Relaxed structures: Pnma SrRuO3(100) on Pnma LaGaO3(100)

1 cell of SrRuO3(100) on 1 of LaGaO3(100), with [001] along [001]; the film is strained by −1.0% and −1.0% in the plane and +1.1% along its normal. The learned potential PET-MAD placed the film on the substrate, for up to three pairs of terminations. DFT then relaxed up to 6 Å on each side of the interface, with the rest of the substrate held and the rest of the film rigid, and the same atoms of each slab alone.

The interface (14 Ga, 14 La, 72 O, 10 Ru and 10 Sr atoms), relaxed in r2SCAN+rVV10:
120
Lattice="5.5103 0 0 0 7.7711 0 0 0 46.08" pbc="T T F"
O 1.032 3.967 6.559
O 1.028 7.688 6.558
La 0.16 1.944 7.405
O 3.164 5.83 7.41
O 2.596 1.939 7.587
Ga 2.615 3.963 7.6
La 0.061 5.83 7.622
Ga 2.613 7.696 7.599
O 4.293 0.219 8.66
O 4.291 3.667 8.656
O 1.589 4.148 9.193
O 1.587 7.505 9.192
La 2.841 1.942 10.114
O 0.347 1.943 10.256
Ga 5.508 3.898 10.274
O 5.153 5.828 10.265
Ga 5.508 7.759 10.275
La 2.749 5.828 10.468
O 4.005 0.286 11.519
O 4.006 3.598 11.518
O 1.233 4.173 11.82
O 1.233 7.484 11.82
La 5.482 1.943 12.924
Ga 2.755 0 13.046
Ga 2.755 3.886 13.046
O 3.137 5.828 12.996
O 2.374 1.943 13.096
La 0.028 5.828 13.168
O 4.277 0.287 14.272
O 4.277 3.599 14.272
O 1.522 4.173 14.565
O 1.522 7.484 14.565
La 2.784 1.943 15.67
O 5.129 5.828 15.742
Ga 0 0 15.792
O 0.382 1.943 15.841
Ga 0 3.886 15.792
La 2.727 5.828 15.913
O 3.988 0.287 17.018
O 3.988 3.599 17.018
O 1.233 4.173 17.311
O 1.233 7.484 17.311
La 5.482 1.943 18.415
Ga 2.755 0 18.537
Ga 2.755 3.886 18.537
O 3.137 5.828 18.487
O 2.374 1.943 18.587
La 0.028 5.828 18.659
O 4.262 0.283 19.774
O 4.268 3.606 19.768
O 1.516 4.168 20.045
O 1.51 7.49 20.038
La 2.784 1.944 21.179
O 5.145 5.831 21.235
Ga 0.004 0.004 21.271
O 0.371 1.946 21.325
Ga 0.002 3.887 21.273
La 2.732 5.831 21.386
O 4.021 0.27 22.524
O 4.006 3.625 22.514
O 1.244 4.166 22.779
O 1.257 7.499 22.766
La 5.504 1.947 23.902
Ga 2.749 0.008 24.01
O 2.409 1.95 23.994
Ga 2.748 3.89 24.011
O 3.096 5.834 23.962
La 0.018 5.836 24.109
O 4.289 0.251 25.23
O 4.303 3.653 25.217
O 1.475 4.137 25.507
O 1.46 7.537 25.492
Sr 2.77 1.954 26.61
O 5.184 5.839 26.708
Ru 5.494 0.013 26.811
O 0.294 1.954 26.784
Ru 5.495 3.894 26.81
Sr 2.702 5.844 26.878
O 3.952 0.248 28.023
O 3.944 3.666 28.015
O 1.198 4.141 28.343
O 1.208 7.542 28.336
Sr 5.464 1.959 29.448
O 3.04 5.843 29.542
Ru 2.736 0.014 29.571
O 2.434 1.958 29.602
Ru 2.734 3.9 29.568
Sr 0.01 5.846 29.734
O 4.288 0.242 30.8
O 4.286 3.679 30.797
O 1.529 4.13 31.138
O 1.529 7.561 31.137
Sr 2.753 1.962 32.242
O 5.185 5.847 32.347
Ru 5.49 0.019 32.367
O 0.283 1.962 32.388
Ru 5.49 3.904 32.367
Sr 2.716 5.847 32.492
O 3.952 0.242 33.602
O 3.952 3.681 33.602
O 1.197 4.127 33.929
O 1.197 7.567 33.929
Sr 5.471 1.962 35.039
O 3.039 5.847 35.143
Ru 2.734 0.019 35.163
O 2.43 1.962 35.184
Ru 2.734 3.904 35.163
Sr 5.508 5.847 35.288
O 4.272 0.242 36.398
O 4.272 3.681 36.398
O 1.517 4.127 36.725
O 1.517 7.567 36.725
Sr 2.753 1.962 37.835
O 5.185 5.847 37.94
Ru 5.49 0.019 37.96
O 0.283 1.962 37.98
Ru 5.49 3.904 37.96
Sr 2.716 5.847 38.085
O 3.952 3.681 39.195
O 1.197 7.567 39.522

The slab of Pnma LaGaO3(100) alone (14 Ga, 14 La and 42 O atoms), relaxed in r2SCAN+rVV10:
70
Lattice="5.5103 0 0 0 7.7711 0 0 0 32" pbc="T T F"
O 1.032 3.967 6.774
O 1.028 7.688 6.773
La 0.16 1.944 7.62
O 3.164 5.83 7.625
O 2.596 1.939 7.801
Ga 2.615 3.963 7.815
La 0.061 5.83 7.836
Ga 2.613 7.696 7.814
O 4.293 0.219 8.875
O 4.291 3.667 8.871
O 1.589 4.148 9.408
O 1.587 7.505 9.407
La 2.841 1.942 10.329
O 0.347 1.943 10.471
Ga 5.508 3.898 10.489
O 5.153 5.828 10.479
Ga 5.508 7.759 10.489
La 2.749 5.828 10.683
O 4.005 0.286 11.734
O 4.006 3.598 11.733
O 1.233 4.173 12.035
O 1.233 7.484 12.035
La 5.482 1.943 13.139
O 3.137 5.828 13.211
Ga 2.755 0 13.261
O 2.374 1.943 13.311
Ga 2.755 3.886 13.261
La 0.028 5.828 13.383
O 4.277 0.287 14.487
O 4.277 3.599 14.487
O 1.522 4.173 14.78
O 1.522 7.484 14.78
La 2.784 1.943 15.885
Ga 0 0 16.006
Ga 0 3.886 16.006
O 5.129 5.828 15.957
O 0.382 1.943 16.056
La 2.727 5.828 16.128
O 3.988 0.287 17.233
O 3.988 3.599 17.233
O 1.233 4.173 17.526
O 1.233 7.484 17.526
La 5.482 1.943 18.63
O 3.137 5.828 18.702
Ga 2.755 0 18.752
O 2.374 1.943 18.802
Ga 2.755 3.886 18.752
La 0.028 5.828 18.874
O 4.302 0.256 19.939
O 4.303 3.63 19.939
O 1.526 4.165 20.3
O 1.526 7.492 20.3
La 2.755 1.942 21.32
Ga 0.004 0.008 21.509
O 0.354 1.943 21.526
Ga 0.004 3.877 21.509
O 5.178 5.829 21.546
La 2.69 5.828 21.67
O 3.922 0.258 22.584
O 3.922 3.628 22.584
O 1.22 4.095 23.148
O 1.22 7.561 23.148
Ga 2.903 0.069 24.185
La 5.47 1.942 24.163
Ga 2.903 3.815 24.185
O 2.907 5.828 24.212
O 2.371 1.942 24.358
La 5.389 5.828 24.399
O 4.484 0.081 25.214
O 4.483 3.804 25.214

The strained slab of Pnma SrRuO3(100) alone (30 O, 10 Ru and 10 Sr atoms), relaxed in r2SCAN+rVV10:
50
Lattice="5.5103 0 0 0 7.7711 0 0 0 28" pbc="T T F"
O 3.882 7.762 7.223
O 1.592 3.939 7.329
O 0.123 1.9 8.312
Ru 0.066 3.858 8.34
Ru 5.364 7.731 8.296
Sr 2.697 1.871 8.363
O 5.316 5.786 8.432
Sr 2.739 5.794 8.477
O 3.911 3.685 9.574
O 1.415 7.656 9.685
O 4.131 0.171 9.914
O 1.196 4.014 10.083
Sr 5.472 1.95 11.069
Ru 2.734 0.009 11.211
Ru 2.748 3.895 11.22
O 2.998 5.834 11.155
Sr 0.011 5.892 11.24
O 2.47 1.95 11.265
O 4.327 3.713 12.427
O 4.194 0.246 12.536
O 1.417 7.556 12.688
O 1.564 4.125 12.801
Sr 2.757 1.973 13.875
Ru 5.494 0.03 14
O 0.288 1.973 14.02
Ru 5.494 3.916 14
O 5.19 5.858 13.98
Sr 2.721 5.858 14.125
O 3.957 0.253 15.235
O 3.957 3.693 15.235
O 1.202 4.139 15.562
O 1.202 7.578 15.562
Sr 5.476 1.973 16.672
Ru 2.739 0.03 16.797
O 2.435 1.973 16.817
Ru 2.739 3.916 16.797
O 3.044 5.858 16.776
Sr 0.002 5.858 16.921
O 4.277 0.253 18.031
O 4.277 3.693 18.031
O 1.522 4.139 18.358
O 1.522 7.578 18.358
Sr 2.757 1.973 19.468
Ru 5.494 0.03 19.593
O 0.288 1.973 19.613
Ru 5.494 3.916 19.593
O 5.19 5.858 19.572
Sr 2.721 5.858 19.718
O 3.957 3.693 20.828
O 1.202 7.578 21.155

The interface (14 Ga, 14 La, 72 O, 10 Ru and 10 Sr atoms), relaxed in r2SCAN+rVV10:
120
Lattice="5.5103 0 0 0 7.7711 0 0 0 46.08" pbc="T T F"
O 1.032 3.967 6.725
O 1.028 7.688 6.725
La 0.16 1.944 7.572
O 3.164 5.83 7.577
O 2.596 1.939 7.753
Ga 2.615 3.963 7.766
La 0.061 5.83 7.788
Ga 2.613 7.696 7.766
O 4.293 0.219 8.826
O 4.291 3.667 8.823
O 1.589 4.148 9.36
O 1.587 7.505 9.358
La 2.841 1.942 10.281
O 0.347 1.943 10.422
Ga 5.508 3.898 10.44
O 5.153 5.828 10.431
Ga 5.508 7.759 10.441
La 2.749 5.828 10.635
O 4.005 0.286 11.685
O 4.006 3.598 11.685
O 1.233 4.173 11.986
O 1.233 7.484 11.986
La 5.482 1.943 13.091
Ga 2.755 0 13.213
Ga 2.755 3.886 13.213
O 3.137 5.828 13.163
O 2.374 1.943 13.262
La 0.028 5.828 13.334
O 4.277 0.287 14.439
O 4.277 3.599 14.439
O 1.522 4.173 14.732
O 1.522 7.484 14.732
La 2.784 1.943 15.836
O 5.129 5.828 15.908
Ga 0 0 15.958
O 0.382 1.943 16.008
Ga 0 3.886 15.958
La 2.727 5.828 16.08
O 3.988 0.287 17.184
O 3.988 3.599 17.184
O 1.233 4.173 17.477
O 1.233 7.484 17.477
La 5.482 1.943 18.582
Ga 2.755 0 18.703
Ga 2.755 3.886 18.703
O 3.137 5.828 18.654
O 2.374 1.943 18.753
La 0.028 5.828 18.825
O 4.266 0.281 19.936
O 4.267 3.604 19.936
O 1.515 4.167 20.21
O 1.515 7.49 20.21
La 2.784 1.943 21.344
Ga 0.002 0.001 21.439
Ga 0.002 3.885 21.438
O 5.145 5.828 21.399
O 0.369 1.943 21.492
La 2.732 5.828 21.553
O 4.008 0.263 22.681
O 4.008 3.623 22.681
O 1.246 4.162 22.943
O 1.246 7.495 22.944
La 5.504 1.943 24.066
O 3.092 5.829 24.129
Ga 2.749 0.002 24.177
O 2.409 1.943 24.16
Ga 2.749 3.884 24.176
La 0.016 5.829 24.278
O 4.3 0.241 25.383
O 4.3 3.645 25.383
O 1.473 4.124 25.673
O 1.473 7.533 25.673
Sr 2.775 1.943 26.771
O 5.192 5.829 26.872
Ru 5.5 0.004 26.978
O 0.299 1.943 26.954
Ru 5.5 3.882 26.978
Sr 2.706 5.829 27.047
O 3.955 0.231 28.179
O 3.955 3.655 28.179
O 1.21 4.127 28.512
O 1.21 7.53 28.512
Sr 5.477 1.943 29.618
Ru 2.748 0.001 29.733
Ru 2.748 3.885 29.733
O 3.05 5.829 29.704
O 2.445 1.943 29.768
Sr 0.023 5.829 29.904
O 4.294 0.221 30.963
O 4.294 3.666 30.963
O 1.541 4.116 31.306
O 1.541 7.542 31.306
Sr 2.77 1.943 32.409
Ru 5.507 0 32.534
Ru 5.507 3.886 32.534
O 5.203 5.829 32.514
O 0.301 1.943 32.554
Sr 2.734 5.829 32.659
O 3.969 0.224 33.769
O 3.969 3.663 33.769
O 1.214 4.109 34.096
O 1.214 7.549 34.096
Sr 5.489 1.943 35.206
Ru 2.752 0 35.331
Ru 2.752 3.886 35.331
O 3.056 5.829 35.31
O 2.447 1.943 35.351
Sr 0.015 5.829 35.455
O 4.289 0.224 36.565
O 4.289 3.663 36.565
O 1.534 4.109 36.892
O 1.534 7.549 36.892
Sr 2.77 1.943 38.002
Ru 5.507 0 38.127
O 0.301 1.943 38.147
Ru 5.507 3.886 38.127
O 5.203 5.829 38.106
Sr 2.734 5.829 38.252
O 3.969 0.224 39.362
O 3.969 3.663 39.362

The strained slab of Pnma SrRuO3(100) alone (30 O, 10 Ru and 10 Sr atoms), relaxed in r2SCAN+rVV10:
50
Lattice="5.5103 0 0 0 7.7711 0 0 0 26.88" pbc="T T F"
O 1.453 3.99 6.743
O 1.452 7.669 6.743
Sr 2.538 1.944 7.702
O 5.463 1.944 7.8
Ru 5.447 3.913 7.758
Ru 5.447 7.746 7.758
O 5.093 5.829 7.858
Sr 2.571 5.83 7.981
O 3.814 0.197 9.03
O 3.814 3.691 9.03
O 1.161 4.041 9.52
O 1.161 7.618 9.52
Sr 5.377 1.944 10.419
O 2.975 5.83 10.647
Ru 2.691 0 10.659
O 2.404 1.944 10.729
Ru 2.691 3.888 10.659
Sr 5.458 5.83 10.764
O 4.276 0.209 11.875
O 4.276 3.679 11.875
O 1.528 4.113 12.255
O 1.528 7.546 12.255
Sr 2.76 1.944 13.315
Ru 5.497 0.001 13.44
Ru 5.497 3.887 13.44
O 5.192 5.83 13.42
O 0.291 1.944 13.46
Sr 2.723 5.83 13.565
O 3.959 0.224 14.675
O 3.959 3.664 14.675
O 1.204 4.11 15.002
O 1.204 7.549 15.002
Sr 5.479 1.944 16.111
Ru 2.742 0.001 16.236
Ru 2.742 3.887 16.236
O 3.046 5.83 16.216
O 2.437 1.944 16.257
Sr 0.005 5.83 16.361
O 4.279 0.224 17.471
O 4.279 3.664 17.471
O 1.524 4.11 17.798
O 1.524 7.549 17.798
Sr 2.76 1.944 18.908
Ru 5.497 0.001 19.033
Ru 5.497 3.887 19.033
O 5.192 5.83 19.012
O 0.291 1.944 19.053
Sr 2.723 5.83 19.158
O 3.959 0.224 20.268
O 3.959 3.664 20.268

The interface (14 Ga, 14 La, 72 O, 10 Ru and 10 Sr atoms), relaxed in r2SCAN+rVV10:
120
Lattice="5.5103 0 0 0 7.7711 0 0 0 46.08" pbc="T T F"
O 4.745 7.749 6.536
O 1.026 3.901 6.582
O 2.537 1.768 7.489
O 2.949 5.832 7.528
Ga 3.117 7.728 7.517
La 0.128 1.846 7.564
Ga 2.582 3.889 7.601
La 0.034 5.755 7.618
O 4.255 3.638 8.546
O 1.3 7.517 8.917
O 4.018 0.18 9.139
O 1.591 4.049 9.23
La 2.779 1.924 10.223
O 0.307 1.94 10.315
Ga 0.008 3.883 10.344
O 5.134 5.769 10.261
Ga 5.49 7.729 10.333
La 2.716 5.895 10.377
O 3.98 3.593 11.515
O 4.046 0.281 11.664
O 1.233 4.173 11.843
O 1.233 7.484 11.843
La 5.482 1.943 12.948
O 3.137 5.828 13.02
Ga 2.755 0 13.07
O 2.374 1.943 13.119
Ga 2.755 3.886 13.07
La 0.028 5.828 13.191
O 4.277 0.287 14.296
O 4.277 3.599 14.296
O 1.522 4.173 14.589
O 1.522 7.484 14.589
La 2.784 1.943 15.693
Ga 0 0 15.815
Ga 0 3.886 15.815
O 5.129 5.828 15.765
O 0.382 1.943 15.865
La 2.727 5.828 15.937
O 3.988 0.287 17.041
O 3.988 3.599 17.041
O 1.233 4.173 17.334
O 1.233 7.484 17.334
La 5.482 1.943 18.439
O 3.137 5.828 18.511
Ga 2.755 0 18.56
O 2.374 1.943 18.61
Ga 2.755 3.886 18.56
La 0.028 5.828 18.682
O 4.262 0.282 19.798
O 4.268 3.606 19.792
O 1.516 4.169 20.068
O 1.51 7.489 20.061
La 2.786 1.944 21.203
Ga 0.005 0.004 21.295
O 0.372 1.946 21.347
Ga 0.003 3.886 21.296
O 5.146 5.83 21.259
La 2.733 5.831 21.408
O 4.023 0.271 22.549
O 4.01 3.624 22.537
O 1.246 4.165 22.8
O 1.26 7.499 22.789
La 5.506 1.946 23.925
Ga 2.751 0.007 24.033
O 2.411 1.948 24.018
Ga 2.751 3.89 24.034
O 3.099 5.834 23.984
La 0.021 5.835 24.131
O 4.305 3.653 25.241
O 4.291 0.25 25.253
O 1.477 4.137 25.529
O 1.462 7.536 25.515
Sr 2.772 1.953 26.633
O 5.187 5.838 26.731
Ru 5.497 0.013 26.834
O 0.297 1.953 26.806
Ru 5.498 3.893 26.833
Sr 2.704 5.843 26.901
O 3.955 0.248 28.046
O 3.947 3.665 28.038
O 1.201 4.14 28.366
O 1.211 7.541 28.358
Sr 5.467 1.958 29.471
Ru 2.739 0.013 29.594
O 2.437 1.957 29.625
Ru 2.737 3.899 29.591
O 3.044 5.842 29.565
Sr 0.013 5.845 29.757
O 4.291 0.24 30.823
O 4.289 3.678 30.819
O 1.532 4.129 31.161
O 1.532 7.56 31.16
Sr 2.756 1.96 32.265
Ru 5.493 0.018 32.39
O 0.287 1.96 32.41
Ru 5.493 3.903 32.39
O 5.188 5.846 32.369
Sr 2.719 5.846 32.515
O 3.955 0.241 33.625
O 3.955 3.68 33.625
O 1.2 4.126 33.952
O 1.2 7.566 33.952
Sr 5.475 1.96 35.061
Ru 2.738 0.018 35.186
O 2.433 1.96 35.207
Ru 2.738 3.903 35.186
O 3.042 5.846 35.166
Sr 0.001 5.846 35.311
O 4.275 0.241 36.421
O 4.275 3.68 36.421
O 1.52 4.126 36.748
O 1.52 7.566 36.748
Sr 2.756 1.96 37.858
Ru 5.493 0.018 37.983
O 0.287 1.96 38.003
Ru 5.493 3.903 37.983
O 5.188 5.846 37.962
Sr 2.719 5.846 38.108
O 3.955 3.68 39.218
O 1.2 7.566 39.545

The slab of Pnma LaGaO3(100) alone (14 Ga, 14 La and 42 O atoms), relaxed in r2SCAN+rVV10:
70
Lattice="5.5103 0 0 0 7.7711 0 0 0 32" pbc="T T F"
O 4.745 7.749 6.733
O 1.026 3.901 6.779
O 2.537 1.768 7.686
O 2.949 5.832 7.725
Ga 3.117 7.728 7.715
La 0.128 1.846 7.761
Ga 2.582 3.889 7.798
La 0.034 5.755 7.815
O 4.255 3.638 8.743
O 1.3 7.517 9.115
O 4.018 0.18 9.337
O 1.591 4.049 9.427
La 2.779 1.924 10.421
O 0.307 1.94 10.512
Ga 0.008 3.883 10.541
O 5.134 5.769 10.458
Ga 5.49 7.729 10.53
La 2.716 5.895 10.574
O 3.98 3.593 11.713
O 4.046 0.281 11.861
O 1.233 4.173 12.041
O 1.233 7.484 12.041
La 5.482 1.943 13.145
O 3.137 5.828 13.217
Ga 2.755 0 13.267
O 2.374 1.943 13.316
Ga 2.755 3.886 13.267
La 0.028 5.828 13.389
O 4.277 0.287 14.493
O 4.277 3.599 14.493
O 1.522 4.173 14.786
O 1.522 7.484 14.786
La 2.784 1.943 15.89
Ga 0 0 16.012
Ga 0 3.886 16.012
O 5.129 5.828 15.962
O 0.382 1.943 16.062
La 2.727 5.828 16.134
O 3.988 0.287 17.238
O 3.988 3.599 17.238
O 1.233 4.173 17.531
O 1.233 7.484 17.531
La 5.482 1.943 18.636
O 3.137 5.828 18.708
Ga 2.755 0 18.758
O 2.374 1.943 18.807
Ga 2.755 3.886 18.758
La 0.028 5.828 18.879
O 4.341 3.655 19.915
O 4.136 0.254 20.15
O 1.375 7.495 20.109
O 1.57 4.159 20.331
Ga 0.026 0.047 21.513
La 2.769 1.932 21.452
O 0.332 1.991 21.548
Ga 0.017 3.901 21.499
La 2.769 5.872 21.547
O 5.23 5.854 21.539
O 3.918 3.743 22.544
O 1.568 7.65 22.631
O 4.266 0.233 23.082
O 1.245 4.114 23.214
Ga 2.523 0.059 24.233
La 0.036 2.03 24.242
Ga 2.973 3.921 24.187
O 2.582 2.001 24.262
O 2.974 5.935 24.256
La 5.468 5.928 24.268
O 4.541 3.889 25.212
O 0.925 0.014 25.253
